Relaxed crystal structures

NiAu (P4/nmm), relaxed in r2SCAN:
{"group": "P4/nmm", "origin": 2, "cell": {"a": 2.808, "c": 7.148}, "sites": [["Ni", "2c", 0.25, 0.25, 0.0933], ["Au", "2c", 0.25, 0.25, 0.6558]]}
